Relaxed surfaces of Bi3Al5O12 (Ia-3d)

Miller indices refer to the conventional cell with roughly a = 12.2 Å. A slab's termination, or an adsorbate's site, needn't be the most stable one. Unless it was free, the lattice is the bulk crystal's, which may come from another functional.

A (310) slab (60 Al, 36 Bi and 144 O atoms), relaxed in r2SCAN with the first 102 atoms held:
240
Lattice="12.2686 0 0 -6.1343 19.3983 0 0 0 27.4785" pbc="T T F"
O -4.868 19.179 11.406
O -1.801 9.293 11.499
Bi 3.067 3.395 11.593
Al 9.201 3.395 11.593
Bi 0 17.943 11.593
Al 6.134 17.943 11.593
O 7.4 0.579 11.671
O 5.566 2.911 11.714
O 3.488 12.47 11.667
O 7.935 10.372 11.859
O 2.498 17.557 11.907
O 0.569 3.709 11.98
O 0.42 7.811 12.048
O -2.647 13.549 12.027
Al 3.067 0 12.078
Al 9.201 0 12.078
O 2.647 5.849 12.129
Al 0 9.699 12.078
Al 6.134 9.699 12.078
O -0.42 11.588 12.108
O 9.77 1.841 12.249
O -0.569 15.689 12.176
O 4.333 9.027 12.297
O 6.703 16.487 12.442
O 8.781 6.929 12.489
O 4.868 18.82 12.485
Bi 0 1.455 12.563
Al 6.134 1.455 12.563
Bi -3.067 16.004 12.563
Al 3.067 16.004 12.563
O 1.801 10.106 12.657
O 4.868 0.219 12.75
O 5.714 13.99 12.909
O 2.498 1.576 13.046
O 8.633 4.244 13.049
Al -1.534 12.609 13.048
Bi 1.534 12.609 13.048
Al 4.601 12.609 13.048
Bi 7.668 12.609 13.048
O 5.714 11.228 13.187
O -1.266 5.6 13.345
O 1.801 15.112 13.439
Al 0 4.365 13.533
Bi 6.134 4.365 13.533
Al 3.067 9.214 13.533
Bi 9.201 9.214 13.533
O 4.868 6.398 13.611
O -3.488 18.289 13.607
O 6.703 8.731 13.654
O 3.636 3.978 13.847
O 4.333 16.191 13.799
O -0.569 9.528 13.919
Al 3.067 5.819 14.018
Al 9.201 5.819 14.018
O -0.42 13.63 13.988
Al 0 15.519 14.018
Al 6.134 15.519 14.018
O 0.42 17.407 14.048
O 2.647 19.368 13.966
O 6.703 2.11 14.116
O -2.647 11.669 14.069
O 2.498 7.661 14.188
O -4.333 14.846 14.237
O -0.569 2.908 14.382
O 1.266 5.241 14.424
O 3.488 12.748 14.429
Al 3.067 2.425 14.503
Bi 9.201 2.425 14.503
Bi 0 7.274 14.503
Al 6.134 7.274 14.503
O -1.801 15.925 14.597
O 7.4 6.038 14.69
O 0.42 0.411 14.849
O 9.77 7.395 14.986
O 3.636 10.063 14.989
Al -4.601 18.428 14.988
Bi -1.534 18.428 14.988
Al 1.534 18.428 14.988
Bi 4.601 18.428 14.988
O 6.555 17.047 15.127
O 1.266 11.42 15.285
O 4.333 1.533 15.379
O 9.622 4.71 15.547
Al 0 10.184 15.473
Bi 6.134 10.184 15.473
Al -3.067 15.034 15.473
Bi 3.067 15.034 15.473
O 7.4 12.218 15.551
O 5.566 14.55 15.593
O 1.801 2.612 15.739
O 8.633 9.798 15.787
O 6.555 0.051 15.928
O 3.488 5.79 15.906
O 0.569 15.348 15.859
Al 0 1.94 15.958
Al 6.134 1.94 15.958
O 5.714 3.828 15.988
Al -3.067 11.639 15.958
Al 3.067 11.639 15.958
O 2.647 17.488 16.009
O 5.566 7.93 16.056
O -2.498 13.48 16.128
O 9.944 6.285 7.276
Bi -0.148 6.245 7.596
O 7.532 7.514 7.605
O 3.544 1.433 7.839
O 2.585 5.979 7.83
Bi -3.037 11.07 7.789
O 1.298 8.302 7.902
O -0.859 10.536 7.983
Al 6.377 6.327 8.054
O 1.556 18.071 8.061
O 7.025 11.466 8.224
O 5.507 19.338 8.154
O 9.589 2.063 8.325
O -1.575 16.823 8.349
O -0.665 4.275 8.376
O 4.902 7.133 8.429
Al 9.199 7.536 8.353
Al 2.96 7.697 8.359
O 3.772 9.384 8.418
Bi 9.395 4.284 8.504
O 6.743 4.775 8.545
Bi 5.948 9.256 8.624
Al -0.068 17.576 8.576
O -4.192 17.872 8.647
Al 0 9.155 8.679
Al 2.979 4.663 8.795
Al 6.427 18.075 8.772
Bi 1.794 1.268 8.905
O -1.177 7.818 8.873
O 8.904 9.344 9.009
Al 4.619 1.129 9.168
Al 10.745 1.062 9.162
O 5.803 2.382 9.157
Bi 7.653 1.239 9.285
O 2.372 12.128 9.265
O 1.789 3.497 9.363
Al -2.907 16.952 9.446
O -0.513 19.1 9.406
O 4.867 13.333 9.55
Bi 2.901 17.28 9.512
Bi 0.136 12.102 9.602
Al 6.209 12.139 9.618
O 8.785 6.624 9.83
O -2.716 11.794 9.791
O -1.253 14.049 9.811
O 0.688 16.44 9.83
O 4.302 4.547 9.887
O 5.589 17.288 10.04
O -0.404 2.051 10.104
Al -0.042 3.907 10.112
Al 6.148 3.94 10.08
O -3.558 15.394 10.095
O 0.488 5.739 10.171
O 2.67 7.659 10.16
O 0.584 9.905 10.219
O 3.496 19.384 10.182
Bi 3.02 10.274 10.347
Al 3.12 13.478 10.281
Al -2.977 13.668 10.283
O 7.943 3.181 10.382
O 5.589 10.655 10.43
O 3.369 1.154 10.498
O 7.413 13.109 10.538
Al -3.06 10.178 10.608
Al -0.027 14.995 10.63
O 10.403 4.319 10.665
O 1.32 13.875 10.743
Bi 5.973 14.928 10.723
O 6.581 8.213 10.907
Al 1.514 6.784 11.142
O 3.642 15.152 11.068
O -2.479 17.785 11.066
O 6.527 5.429 11.235
Bi -1.532 6.706 11.169
Al 7.644 6.785 11.152
Bi 4.573 6.912 11.304
O 10.428 1.166 16.158
O 0.696 8.725 16.201
O -3.483 18.621 16.284
Bi 3.143 8.258 16.444
O -1.265 11.05 16.376
Al 6.182 13.108 16.433
Al 9.183 8.206 16.525
O 7.943 2.209 16.564
O 4.886 11.942 16.715
Bi 1.571 4.674 16.827
O -0.33 6.282 16.847
O -0.371 3.534 16.881
Al -1.492 4.879 16.946
Bi 0.113 12.979 16.879
O 2.569 13.275 16.926
Al 4.682 4.872 16.952
O -3.567 15.904 16.994
Al 9.054 1.097 17.248
Bi 7.853 5.083 17.178
O -1.256 17.359 17.172
O 7.886 7.311 17.305
O 2.686 10.466 17.412
Al -0.065 16.019 17.378
Bi 6.316 15.997 17.369
O 0.501 1.054 17.52
O -1.689 8.486 17.55
Bi 3.309 1.654 17.571
O 4.852 18.01 17.552
O 5.471 1.546 17.713
Al 0.08 7.88 17.708
Al -3.084 17.669 17.737
O 3.523 3.811 17.801
Al 6.103 7.733 17.764
O 6.532 9.592 17.805
O -3.492 11.652 17.791
O 6.986 13.899 17.776
Al 2.863 17.446 17.813
O 5.74 5.928 17.868
O 3.543 15.685 17.954
Al 6.26 18.916 18.028
O -0.885 14.654 18.132
O 1.179 16.912 18.238
O 9.671 4.991 18.255
O 1.804 7.297 18.331
Bi -3.128 13.809 18.276
O 2.593 19.193 18.27
Al 3.209 14.034 18.371
O -4.815 17.722 18.441
Bi -0.211 18.965 18.517
O 4.497 8.092 18.63
O 0.717 12.014 18.713
Bi -1.646 10.285 18.823
Al 1.558 10.494 18.821
Al 7.663 10.534 18.805
O -2.351 18.88 18.842
O 0.28 9.244 18.883
Bi 4.736 11.187 19.108
Al 2.945 8.191 19.322
O 3.984 13.13 19.531
O 8.835 9.542 19.581
O 6.665 11.629 19.695
O 2.603 9.704 20.037

A (310) slab (100 Al, 60 Bi and 240 O atoms), relaxed in r2SCAN with the first 102 atoms held:
400
Lattice="12.2686 0 0 -6.1343 19.3983 0 0 0 35.2378" pbc="T T F"
O 1.266 11.42 15.285
O 4.333 1.533 15.379
O 9.622 4.71 15.547
Al 0 10.184 15.473
Bi 6.134 10.184 15.473
Al -3.067 15.034 15.473
Bi 3.067 15.034 15.473
O 7.4 12.218 15.551
O 5.566 14.55 15.593
O 1.801 2.612 15.739
O 8.633 9.798 15.787
O 6.555 0.051 15.928
O 3.488 5.79 15.906
O 0.569 15.348 15.859
Al 0 1.94 15.958
Al 6.134 1.94 15.958
O 5.714 3.828 15.988
Al -3.067 11.639 15.958
Al 3.067 11.639 15.958
O 2.647 17.488 16.009
O 5.566 7.93 16.056
O -2.498 13.48 16.128
O 10.468 1.267 16.177
O 0.569 8.728 16.322
Bi 3.067 8.244 16.443
Al 9.201 8.244 16.443
O -1.266 11.06 16.364
Bi 0 13.094 16.443
Al 6.134 13.094 16.443
O -3.488 18.568 16.369
O 7.935 2.346 16.536
O 4.868 11.858 16.63
O -0.42 6.231 16.788
Al -1.534 4.85 16.928
Bi 1.534 4.85 16.928
Al 4.601 4.85 16.928
Bi 7.668 4.85 16.928
O 2.498 13.215 16.926
O -3.636 15.883 16.929
O -0.42 3.468 17.067
O -1.266 17.239 17.225
O 7.935 7.353 17.319
Bi 3.067 1.455 17.413
Al 9.201 1.455 17.413
Al 0 16.004 17.413
Bi 6.134 16.004 17.413
O 0.569 0.971 17.533
O 2.647 10.53 17.486
O 4.868 18.037 17.491
O -1.801 8.432 17.678
O 3.636 15.617 17.727
O 5.566 1.769 17.799
O -3.488 11.609 17.846
O 3.488 3.91 17.949
O 5.714 5.871 17.868
Al 0 7.759 17.897
Al 6.134 7.759 17.897
O 6.555 9.648 17.927
Al -3.067 17.458 17.897
Al 3.067 17.458 17.897
O 6.703 13.749 17.996
O 1.801 7.087 18.116
O 2.498 19.3 18.068
O 9.622 4.989 18.309
O -0.569 14.547 18.262
O 1.266 16.88 18.304
Bi -3.067 14.064 18.382
Al 3.067 14.064 18.382
Bi 0 18.913 18.382
Al 6.134 18.913 18.382
O 4.333 8.166 18.476
O -4.868 17.677 18.57
O 0.42 12.05 18.728
O 9.77 2.304 18.869
Bi -1.534 10.669 18.867
Al 1.534 10.669 18.867
Bi 4.601 10.669 18.867
Al 7.668 10.669 18.867
O -2.498 19.034 18.866
O 0.42 9.288 19.007
O 7.4 3.661 19.165
O 4.333 13.172 19.259
Bi 0 2.425 19.352
Al 6.134 2.425 19.352
O 1.266 4.458 19.431
Al 3.067 7.274 19.352
Bi 9.201 7.274 19.352
O -2.647 16.349 19.426
O -0.569 6.791 19.473
O 1.801 14.251 19.618
O 2.498 2.038 19.667
O 6.703 7.589 19.739
Al 3.067 3.88 19.837
Al 9.201 3.88 19.837
O 6.555 11.69 19.807
Al 0 13.579 19.837
Al 6.134 13.579 19.837
O 3.488 17.429 19.786
O 11.7 0.171 19.936
O 8.781 9.729 19.889
O 5.714 15.467 19.867
O 3.636 5.721 20.008
O 9.945 6.355 7.211
Bi -0.168 6.299 7.469
O 7.517 7.5 7.609
O 3.682 1.394 7.741
O 2.565 6.001 7.787
Bi -2.962 11.08 7.751
O 1.312 8.309 7.885
O -0.87 10.476 7.946
Al 6.353 6.314 8.033
O 7.038 11.4 8.243
O 1.592 18.187 8.182
Al 9.191 7.54 8.334
Al 2.975 7.696 8.334
O 9.677 2.099 8.369
O -0.629 4.382 8.379
O 4.878 7.12 8.372
O 3.784 9.388 8.389
O -1.493 16.821 8.364
Bi 9.421 4.269 8.52
O 6.738 4.772 8.549
O 5.731 19.362 8.507
Bi 1.813 1.451 8.557
Bi 6.006 9.259 8.607
Al 0.022 9.149 8.687
Al 0.002 17.577 8.676
O -4.131 17.901 8.749
Al 3.004 4.767 8.834
O -1.125 7.773 8.894
O 8.938 9.338 8.95
Al 4.587 1.086 9.195
Al 10.802 1.103 9.251
Bi 7.638 1.2 9.321
O 5.754 2.358 9.3
O 1.821 3.58 9.322
O 2.432 12.114 9.319
Al -2.847 16.95 9.418
Bi 3.031 17.32 9.531
Al -5.595 18.304 9.483
O -0.504 19.1 9.495
Bi 0.151 12.142 9.654
Al 6.276 12.114 9.651
O 4.898 13.257 9.652
O 8.814 6.643 9.833
O -2.654 11.794 9.759
O 4.333 4.624 9.917
O -1.212 14.024 9.896
O 0.74 16.422 9.882
O -0.333 2.137 10.149
Al 0.011 3.985 10.11
Al 6.155 3.962 10.085
O 9.652 0.059 10.226
O 2.702 7.608 10.151
O 0.628 9.897 10.212
O -3.452 15.414 10.175
O 0.507 5.763 10.281
Bi 3.069 10.256 10.268
O 5.515 17.263 10.298
O 3.198 1.116 10.379
O 7.927 3.217 10.406
O 5.598 10.63 10.43
Al 3.158 13.41 10.386
Al -2.949 13.646 10.35
Al -3.025 10.182 10.548
O 7.485 13.122 10.499
O 10.402 4.346 10.641
Bi 5.964 14.899 10.737
Al 0.023 15.003 10.678
O 1.32 13.802 10.812
O 6.595 8.191 10.875
O 3.634 15.091 11.044
Bi -1.471 6.753 11.118
O -2.46 17.793 11.079
Al 1.56 6.796 11.207
Al 7.68 6.793 11.163
O -5.007 18.954 11.22
O 6.576 5.418 11.297
Bi 4.606 6.902 11.316
O -1.76 9.329 11.431
Bi 3.139 3.388 11.643
Al 9.198 3.446 11.589
O 7.422 0.657 11.656
O 2.582 17.565 11.738
Bi -0.052 17.967 11.729
O 5.456 2.972 11.789
O 7.968 10.338 11.753
O 3.509 12.374 11.808
Al 6.025 17.841 11.903
O 0.55 3.744 11.986
Al 6.166 9.709 12.036
O -0.425 11.614 12.002
Al -3.146 19.37 11.959
Al 9.213 0.03 12.117
O 0.445 7.852 12.068
Al 0.031 9.706 12.059
O -2.643 13.512 12.119
O 9.831 1.886 12.212
O 2.695 5.858 12.198
O -0.604 15.707 12.198
O 4.384 8.987 12.302
Bi -0.044 1.561 12.41
O 8.8 6.961 12.526
Al 3.063 15.99 12.491
Bi -3.094 16.095 12.478
O 6.743 16.388 12.536
O 4.831 0.263 12.602
Al 6.107 1.497 12.55
O 4.829 18.868 12.627
O 1.788 10.16 12.68
O 5.693 13.972 12.866
O 2.511 1.561 12.977
O 8.637 4.26 13.063
Bi 1.583 12.454 13.121
Al 4.645 12.546 13.118
Al -1.483 12.592 13.071
O 5.77 11.195 13.187
Bi 7.734 12.661 13.181
O -1.269 5.593 13.348
O 1.796 15.176 13.419
Al 3.077 9.241 13.487
Bi 9.193 9.192 13.505
O -3.549 18.3 13.536
Al 0.003 4.378 13.555
Bi 6.17 4.373 13.56
O 4.879 6.407 13.642
O 6.748 8.708 13.614
O 4.347 16.17 13.716
O 3.594 3.948 13.821
O -0.571 9.569 13.903
O 2.606 19.369 13.944
Al 9.214 5.836 14.031
O -0.406 13.621 14.003
Al 0.005 15.495 14.016
O 0.413 17.429 14.038
O 6.701 2.112 14.106
Al 3.054 5.825 14.058
O -2.638 11.677 14.075
Al 6.129 15.505 14.066
O 2.503 7.681 14.167
O -0.57 2.888 14.343
O -4.348 14.771 14.263
O 1.258 5.261 14.438
Al 3.048 2.381 14.493
Bi 9.212 2.454 14.531
Bi -0.002 7.298 14.539
Al 6.162 7.289 14.52
O 3.504 12.739 14.46
O -1.818 15.96 14.592
O 7.419 6.053 14.689
O 0.418 0.405 14.886
O 9.783 7.41 14.979
O 3.643 10.081 14.959
Al -4.606 18.438 14.983
Al 1.538 18.433 15
O 6.552 17.054 15.118
Bi -1.546 18.373 15.076
Bi 4.616 18.487 15.078
O -1.799 12.905 20.045
O 6.685 0.963 20.209
O 4.865 3.284 20.241
O 2.666 10.84 20.232
Al 3.08 0.486 20.324
Al 0.005 5.35 20.318
Bi 9.234 0.459 20.394
Bi 6.126 5.362 20.363
O -4.329 13.958 20.398
O -1.267 4.115 20.502
O -0.428 17.881 20.675
O 8.625 5.453 20.809
O 2.537 8.139 20.803
Bi 1.507 16.431 20.821
Al -1.555 16.491 20.815
Al 4.599 16.504 20.81
O -0.421 15.127 20.893
Bi -4.656 16.447 20.947
O 4.875 9.515 21.07
O -4.29 18.99 21.232
O 8.763 2.757 21.314
Al 6.12 8.267 21.287
O -1.285 10.273 21.306
Bi 3.044 13.049 21.332
Al -3.06 13.09 21.286
O 0.594 12.626 21.4
Bi -0.031 8.186 21.459
O 4.342 0.727 21.554
O 9.756 7.83 21.586
O 0.405 1.862 21.731
O 2.684 3.79 21.68
O 5.564 13.433 21.672
O 5.733 17.523 21.676
Al -3.052 9.689 21.776
Al 3.043 9.722 21.773
Al 0.002 19.388 21.78
Al 6.12 19.354 21.805
O 0.552 5.966 21.88
O 3.492 15.587 21.861
O -3.625 11.535 21.952
O 5.513 6.795 22.095
O 1.818 18.772 22.079
O 7.401 9.098 22.214
Al -0.005 11.144 22.169
Al 9.177 6.292 22.281
Bi 3.133 6.485 22.341
Bi 6.133 11.196 22.269
O -2.608 16.626 22.254
O 10.474 0.343 22.414
O 1.256 9.933 22.386
Al 1.518 2.881 22.645
Bi 4.567 2.889 22.597
O 6.538 4.33 22.578
Al 7.668 2.967 22.676
Bi 10.772 3.01 22.75
O 3.612 11.278 22.769
O -2.502 13.919 22.757
O 6.603 1.537 22.956
O -4.84 15.349 23.01
O 10.38 5.372 23.209
Al 6.127 14.164 23.206
O 1.227 16.049 23.212
Bi -3.211 18.95 23.245
O 3.5 8.629 23.274
O -0.564 18.495 23.347
Bi 0.044 14.016 23.37
Al 3.075 18.93 23.353
O 7.922 6.551 23.496
O 0.454 3.907 23.569
O -2.62 9.601 23.625
O 2.463 13.629 23.57
O -5.477 19.269 23.593
O 2.666 2 23.683
Al 0.044 5.769 23.75
O -0.411 7.616 23.69
O -0.674 11.778 23.684
Al 3.087 15.47 23.701
Al 6.125 5.864 23.82
Al -3.069 15.479 23.753
O 8.776 3.135 24.018
O 4.314 5.147 23.963
O 6.793 12.682 23.963
Al 0.013 17.001 24.09
O 3.423 17.347 24.1
Bi -3.033 12.139 24.155
O 4.838 14.927 24.154
Al 3.03 12.056 24.306
O 1.795 6.127 24.367
O -1.254 15.817 24.522
O 5.75 7.472 24.639
Bi 7.737 8.566 24.57
O 5.804 10.212 24.564
Al -1.453 8.674 24.666
Al 4.659 8.829 24.693
O 8.692 0.409 24.848
O -3.612 17.162 24.778
O 11.028 1.874 24.945
Bi 1.72 8.954 24.948
Bi 6.266 16.896 24.875
Al 2.924 5.003 24.998
O 1.692 11.162 25.014
Al -0.023 0.556 25.113
Bi 6.292 0.553 25.074
O -3.494 14.353 25.192
O 6.644 4.986 25.334
Bi 9.425 5.459 25.347
O 4.41 12.345 25.343
O 4.815 2.513 25.353
Al -0.109 11.54 25.427
Al 2.9 2.001 25.521
Al 9.15 2.151 25.477
O -0.647 5.307 25.463
O 9.679 7.639 25.535
Al 6.2 11.785 25.457
O 2.532 15.416 25.543
O 0.752 17.719 25.518
O -0.398 9.74 25.564
O 0.356 13.378 25.57
O 3.508 0.23 25.718
Al 6.218 3.437 25.78
O 1.194 1.501 25.941
O 5.437 18.573 25.943
O 2.571 3.72 26.022
O 3.542 8.973 25.989
O 7.888 11.172 26.08
Bi 2.73 17.511 26.129
Al -2.887 17.988 26.147
O 7.419 2.261 26.171
O -1.674 11.885 26.318
Bi -0.235 3.389 26.407
O 9.878 3.339 26.622
Bi 4.447 14.133 26.602
Al 1.48 14.3 26.596
Al 7.676 14.338 26.631
O 6.839 15.866 26.637
O 6.373 13.12 26.673
Bi -1.432 15.158 26.874
Al -3.202 12.026 27.047
O -2.089 17.107 27.318
O 2.676 13.348 27.377
O 0.53 15.461 27.458
O -3.522 13.525 27.796

A (210) slab (80 Al, 48 Bi and 192 O atoms), relaxed in r2SCAN with the first 128 atoms held:
320
Lattice="12.2686 0 0 0 27.4333 0 0 0 25.3648" pbc="T T F"
O 7.935 0.321 10.725
O 10.468 14.037 10.725
Al 0 8.23 10.781
Bi 6.134 8.23 10.781
O 1.266 9.48 10.77
Bi 0 21.947 10.781
Al 6.134 21.947 10.781
O 4.868 23.197 10.77
O 5.566 5.916 11.04
O 8.633 7.803 11.037
O 0.569 19.633 11.04
O 9.77 21.52 11.037
O 7.4 10.232 11.146
O 11.002 23.949 11.146
O 11.848 1.356 11.409
O 0.569 6.668 11.416
O 6.555 15.073 11.409
O 5.566 20.385 11.416
Bi 1.534 2.743 11.467
Al 4.601 2.743 11.467
Bi 7.668 2.743 11.467
Al 10.735 2.743 11.467
O 11.848 4.13 11.524
Bi 3.067 6.172 11.467
Al 9.201 6.172 11.467
Al 3.067 9.602 11.467
Al 9.201 9.602 11.467
O 5.566 12.535 11.518
Bi 3.067 13.031 11.467
Al 9.201 13.031 11.467
Al 1.534 16.46 11.467
Bi 4.601 16.46 11.467
Al 7.668 16.46 11.467
Bi 10.735 16.46 11.467
O 6.555 17.847 11.524
Bi 3.067 19.889 11.467
Al 9.201 19.889 11.467
Al 3.067 23.318 11.467
Al 9.201 23.318 11.467
O 0.569 26.252 11.518
Bi 3.067 26.747 11.467
Al 9.201 26.747 11.467
O 11.002 8.971 11.787
O 7.4 22.688 11.787
O 9.77 11.4 11.896
O 0.569 13.287 11.894
O 8.633 25.117 11.896
O 5.566 27.004 11.894
O 7.935 5.166 12.208
O 4.868 9.723 12.163
Bi 0 10.973 12.153
Al 6.134 10.973 12.153
O 10.468 18.883 12.208
O 1.266 23.44 12.163
Al 0 24.69 12.153
Bi 6.134 24.69 12.153
O 3.488 1.668 12.345
O 2.647 15.385 12.345
O 5.714 3.622 12.542
O 0.42 17.338 12.542
O 2.498 11.024 12.648
O 3.636 24.741 12.648
O 10.468 6.183 12.717
O 7.935 19.9 12.717
Al 0 5.487 12.838
Al 6.134 5.487 12.838
O 2.647 8.288 12.823
Al 0 19.203 12.838
Al 6.134 19.203 12.838
O 3.488 22.004 12.823
O 9.622 2.686 12.854
O 8.781 16.402 12.854
O 1.801 4.79 12.96
O 8.633 13.666 13.029
O 4.333 18.507 12.96
O 9.77 27.382 13.029
O 6.555 7.352 13.135
O 11.848 21.068 13.135
O 8.781 9.305 13.332
O 9.622 23.022 13.332
Bi 0 0 13.524
Al 6.134 0 13.524
O 7.4 1.25 13.513
O 4.333 5.807 13.469
Al 0 13.717 13.524
Bi 6.134 13.717 13.524
O 11.002 14.967 13.513
O 1.801 19.524 13.469
O 6.703 11.403 13.783
O 3.636 13.29 13.781
O 11.7 25.119 13.783
O 2.498 27.006 13.781
O 1.266 2.002 13.889
O 4.868 15.719 13.889
Al 3.067 1.372 14.21
Al 9.201 1.372 14.21
Al 3.067 4.801 14.21
Bi 9.201 4.801 14.21
O 0.42 6.843 14.152
Al 1.534 8.23 14.21
Bi 4.601 8.23 14.21
Al 7.668 8.23 14.21
Bi 10.735 8.23 14.21
Al 3.067 11.659 14.21
Bi 9.201 11.659 14.21
O 11.7 12.155 14.159
Al 3.067 15.088 14.21
Al 9.201 15.088 14.21
Al 3.067 18.517 14.21
Bi 9.201 18.517 14.21
O 5.714 20.56 14.152
Bi 1.534 21.947 14.21
Al 4.601 21.947 14.21
Bi 7.668 21.947 14.21
Al 10.735 21.947 14.21
Al 3.067 25.376 14.21
Bi 9.201 25.376 14.21
O 6.703 25.871 14.159
O 11.7 4.305 14.261
O 0.42 9.617 14.268
O 6.703 18.022 14.261
O 5.714 23.334 14.268
O 4.868 0.741 14.531
O 1.266 14.458 14.531
O 3.636 3.17 14.639
O 6.703 5.057 14.637
O 2.498 16.887 14.639
O 11.7 18.774 14.637
O 7.34 8.215 6.681
O 11.063 21.932 6.681
O 4.341 7.443 7.403
O 1.793 21.16 7.403
O 8.651 5.345 7.471
O 3.592 11.408 7.452
O 9.752 19.062 7.471
O 2.542 25.124 7.452
O 8.466 2.67 7.643
Al 5.882 8.089 7.606
O 11.697 10.171 7.615
O 9.936 16.387 7.643
Al 0.252 21.805 7.606
O 6.705 23.888 7.615
Bi 6.33 2.701 7.837
Bi 12.073 16.418 7.837
Bi 8.743 7.298 7.929
O 1.84 8.553 7.939
Bi 9.66 21.014 7.929
O 4.294 22.269 7.939
Al 0.177 8.727 8.006
O 9.633 12.205 8.035
Al 5.957 22.444 8.006
O 8.77 25.921 8.035
O 3.415 2.433 8.101
O 10.985 3.881 8.115
O 2.719 16.149 8.101
O 7.418 17.598 8.115
O 6.776 0.645 8.423
Al 12.129 2.646 8.41
O 11.626 14.362 8.423
Al 6.274 16.363 8.41
O 4.89 4.551 8.515
Bi 1.844 11.193 8.501
O 1.245 18.267 8.515
Bi 4.29 24.909 8.501
Bi 8.998 0.686 8.57
O 11.749 1.045 8.629
Al 3.104 7.48 8.57
Bi 9.405 14.403 8.57
O 6.654 14.761 8.629
Al 3.03 21.197 8.57
Al 9.162 4.066 8.654
O 5.684 9.523 8.69
Al 4.695 10.987 8.724
Al 9.241 17.782 8.654
O 0.45 23.24 8.69
Al 1.439 24.704 8.724
Al 10.784 11.112 8.789
Al 7.619 24.828 8.789
Al 3.146 0.977 8.883
Al 3.19 4.09 8.867
O 6.696 6.945 8.865
Bi 7.826 11.137 8.861
Al 2.989 14.694 8.883
Al 2.945 17.806 8.867
O 11.706 20.662 8.865
Bi 10.577 24.853 8.861
O 5.821 12.254 8.973
O 0.313 25.97 8.973
O 1.223 3.465 9.125
O 2.551 5.828 9.056
O 4.911 17.181 9.125
O 3.583 19.545 9.056
O 11.68 7.769 9.184
O 6.723 21.485 9.184
O 1.852 13.442 9.309
O 4.283 27.159 9.309
Al 6.096 5.36 9.435
Al 0.039 19.077 9.435
O 7.318 4.064 9.49
Bi 11.979 5.412 9.487
O 11.085 17.78 9.49
Bi 6.424 19.128 9.487
O 9.641 10.087 9.693
O 8.762 23.804 9.693
O 11.943 11.914 9.861
O 6.46 25.63 9.861
O 1.831 0.733 10.001
O 9.82 5.433 9.979
Al 6.183 13.68 10.02
O 4.304 14.45 10.001
O 8.583 19.149 9.979
Al 12.22 27.397 10.02
Al 6.151 0.037 10.077
O 9.606 2.759 10.126
O 3.432 10.92 10.087
Al 12.251 13.754 10.077
O 8.797 16.476 10.126
O 2.702 24.636 10.087
O 3.586 8.121 10.266
O 7.942 12.937 10.255
O 2.549 21.838 10.266
O 10.46 26.654 10.255
O 5.625 1.84 10.397
O 0.509 15.557 10.397
O 3.439 3.788 10.667
O 2.695 17.504 10.667
Al 0.074 2.775 14.894
Al 6.06 16.492 14.894
Bi 6.152 2.77 14.999
Bi 12.251 16.487 14.999
O 8.811 7.179 15.08
O 4.257 10.649 15.06
O 9.592 20.895 15.08
O 1.877 24.366 15.06
O 11.021 1.609 15.163
O 7.382 15.325 15.163
O 8.631 2.832 15.413
O 6.605 9.06 15.357
O 9.772 16.549 15.413
O 11.798 22.776 15.357
O 8.948 0.045 15.516
O 2.639 8.211 15.538
O 1.766 11.74 15.452
O 9.455 13.762 15.516
O 3.495 21.928 15.538
O 4.369 25.457 15.452
Al 6.18 10.991 15.641
Al 12.223 24.707 15.641
O 10.443 10.145 15.717
Al 12.261 10.899 15.65
O 7.96 23.862 15.717
Al 6.142 24.616 15.65
O 5.785 12.839 15.833
O 0.349 26.555 15.833
O 2.633 5.418 15.88
O 3.502 19.134 15.88
O 2.721 1.09 16.059
O 3.414 14.807 16.059
Bi 0.154 5.492 16.193
Bi 5.98 19.209 16.193
O 0.893 3.38 16.324
Al 6.1 5.528 16.252
O 4.907 6.859 16.26
O 7.948 11.156 16.285
O 5.242 17.097 16.324
Al 0.034 19.244 16.252
O 1.227 20.576 16.26
O 10.455 24.873 16.285
Al 10.885 13.698 16.411
Al 7.518 27.414 16.411
O 6.572 1.339 16.746
O 5.248 4.067 16.743
Al 9.035 9.914 16.72
O 11.831 15.055 16.746
O 0.886 17.784 16.743
Al 9.368 23.63 16.72
Bi 3.066 3.311 16.825
O 9.757 5.069 16.753
Al 3.072 7.091 16.845
O 10.98 7.421 16.823
O 11.774 12.3 16.81
Bi 1.526 13.502 16.751
Bi 3.068 17.028 16.825
O 8.646 18.786 16.753
Al 3.062 20.808 16.845
O 7.423 21.138 16.823
O 6.629 26.017 16.81
Bi 4.609 27.219 16.751
Al 9.359 3.392 16.9
Al 9.056 6.851 16.869
Al 4.618 13.673 16.875
Al 9.044 17.109 16.9
Al 9.346 20.567 16.869
Al 1.516 27.39 16.875
O 0.54 9.836 17.048
O 5.595 23.552 17.048
Bi 10.883 0.501 17.25
O 7.382 6.22 17.212
Bi 3.322 10.388 17.153
Bi 7.519 14.218 17.25
O 11.021 19.936 17.212
Bi 2.812 24.105 17.153
Al 0.149 8.242 17.344
O 5.489 10.378 17.301
Al 5.985 21.958 17.344
O 0.645 24.095 17.301
O 1.354 7.012 17.565
O 8.706 8.504 17.588
O 3.465 12.566 17.587
O 4.78 20.728 17.565
O 9.697 22.22 17.588
O 2.669 26.283 17.587
Bi 6 8.286 17.719
Bi 0.135 22.003 17.719
O 0.517 0.943 17.881
O 5.617 14.66 17.881
O 9.988 2.283 17.977
O 8.414 15.999 17.977
O 3.816 8.184 18.071
O 2.318 21.901 18.071
